Relaxed surfaces of PdZn (P4/mmm)

Miller indices refer to the conventional cell with roughly a = 2.9 Å, c = 3.4 Å. A slab's termination, or an adsorbate's site, needn't be the most stable one. Unless it was free, the lattice is the bulk crystal's, which may come from another functional.

A (101) slab with H added as an adsorbate (HPd16Zn16), relaxed in RPBE with the first 16 atoms held:
33
Lattice="5.8783 4.529 0 -5.8783 4.529 0 0 0 20.9885" pbc="T T F"
Zn -4.409 5.171 5.779
Zn -1.47 5.171 5.779
Zn 1.47 5.171 5.779
Zn 4.409 5.171 5.779
Pd -2.939 2.915 6.029
Pd 0 2.915 6.029
Pd 2.939 2.915 6.029
Pd 0 7.444 6.029
Pd 0 0.745 8.078
Pd -2.939 5.274 8.078
Pd 0 5.274 8.078
Pd 2.939 5.274 8.078
Zn -1.47 3.024 8.198
Zn 1.47 3.024 8.198
Zn -1.47 7.553 8.198
Zn 1.47 7.553 8.198
Zn -4.409 5.557 10.292
Zn -1.445 5.558 10.303
Zn 1.47 5.566 10.305
Zn 4.384 5.558 10.303
Pd -2.936 3.312 10.411
Pd 0.005 3.308 10.405
Pd 2.934 3.308 10.405
Pd -0.003 7.841 10.411
Pd -0.015 1.185 12.447
Pd -2.924 5.714 12.447
Pd 0.029 5.727 12.538
Pd 2.91 5.727 12.538
Zn 1.47 3.406 12.708
Zn -4.409 3.502 12.702
Zn -1.47 3.462 12.708
Zn 4.409 3.462 12.708
H 1.47 5.25 13.538

A (101) slab with H added as an adsorbate (HPd16Zn16), relaxed in RPBE with the first 16 atoms held:
33
Lattice="5.8783 4.529 0 -5.8783 4.529 0 0 0 20.9885" pbc="T T F"
Zn -4.409 5.171 5.779
Zn -1.47 5.171 5.779
Zn 1.47 5.171 5.779
Zn 4.409 5.171 5.779
Pd -2.939 2.915 6.029
Pd 0 2.915 6.029
Pd 2.939 2.915 6.029
Pd 0 7.444 6.029
Pd 0 0.745 8.078
Pd -2.939 5.274 8.078
Pd 0 5.274 8.078
Pd 2.939 5.274 8.078
Zn -1.47 3.024 8.198
Zn 1.47 3.024 8.198
Zn -1.47 7.553 8.198
Zn 1.47 7.553 8.198
Zn -4.409 5.081 10.293
Zn -1.469 5.081 10.293
Zn 1.468 5.08 10.298
Zn 4.41 5.08 10.298
Pd -2.939 2.821 10.383
Pd -0.011 2.783 10.425
Pd 2.939 2.842 10.428
Pd 0.011 7.312 10.425
Pd -2.939 4.941 12.449
Pd 0.022 0.379 12.463
Pd -0.022 4.907 12.463
Pd 2.939 4.901 12.51
Zn -1.479 2.648 12.72
Zn 1.46 2.638 12.716
Zn -1.46 7.167 12.716
Zn 1.479 7.177 12.72
H 2.939 6.044 13.747

A (101) slab with CO added as an adsorbate (COPd16Zn16), relaxed in RPBE with the first 16 atoms held:
34
Lattice="5.8783 4.529 0 -5.8783 4.529 0 0 0 20.9885" pbc="T T F"
Zn -4.409 5.171 5.779
Zn -1.47 5.171 5.779
Zn 1.47 5.171 5.779
Zn 4.409 5.171 5.779
Pd -2.939 2.915 6.029
Pd 0 2.915 6.029
Pd 2.939 2.915 6.029
Pd 0 7.444 6.029
Pd 0 0.745 8.078
Pd -2.939 5.274 8.078
Pd 0 5.274 8.078
Pd 2.939 5.274 8.078
Zn -1.47 3.024 8.198
Zn 1.47 3.024 8.198
Zn -1.47 7.553 8.198
Zn 1.47 7.553 8.198
Zn -4.434 5.57 10.316
Zn -1.468 5.567 10.281
Zn 1.466 5.567 10.281
Zn 4.433 5.569 10.316
Pd -2.939 3.321 10.401
Pd -0.001 3.284 10.441
Pd 2.937 3.321 10.401
Pd -0.001 7.871 10.433
Pd -2.937 5.699 12.451
Pd -0.001 5.7 12.455
Pd 2.935 5.7 12.451
Pd -0.001 1.197 12.704
Zn -4.387 3.402 12.673
Zn 4.385 3.402 12.673
Zn -1.49 3.493 12.686
Zn 1.488 3.493 12.686
C 0.002 1.157 14.643
O 0.006 1.133 15.797

A (101) slab with CO added as an adsorbate (COPd16Zn16), relaxed in RPBE with the first 16 atoms held:
34
Lattice="5.8783 4.529 0 -5.8783 4.529 0 0 0 20.9885" pbc="T T F"
Zn -4.409 5.171 5.779
Zn -1.47 5.171 5.779
Zn 1.47 5.171 5.779
Zn 4.409 5.171 5.779
Pd -2.939 2.915 6.029
Pd 0 2.915 6.029
Pd 2.939 2.915 6.029
Pd 0 7.444 6.029
Pd 0 0.745 8.078
Pd -2.939 5.274 8.078
Pd 0 5.274 8.078
Pd 2.939 5.274 8.078
Zn -1.47 3.024 8.198
Zn 1.47 3.024 8.198
Zn -1.47 7.553 8.198
Zn 1.47 7.553 8.198
Zn -4.409 5.584 10.3
Zn -1.498 5.578 10.299
Zn 1.469 5.574 10.299
Zn 4.437 5.578 10.299
Pd -2.941 3.344 10.409
Pd -0.001 3.31 10.413
Pd 2.94 3.31 10.413
Pd 0.001 7.873 10.409
Pd -0.067 5.699 12.455
Pd 3.005 5.699 12.455
Pd 0.073 1.173 12.625
Zn 1.469 3.584 12.644
Pd -3.013 5.702 12.624
Zn 1.469 7.82 12.643
Zn -1.471 3.445 12.725
Zn 4.409 3.445 12.725
C 1.469 1.154 14.179
O 1.469 1.155 15.352
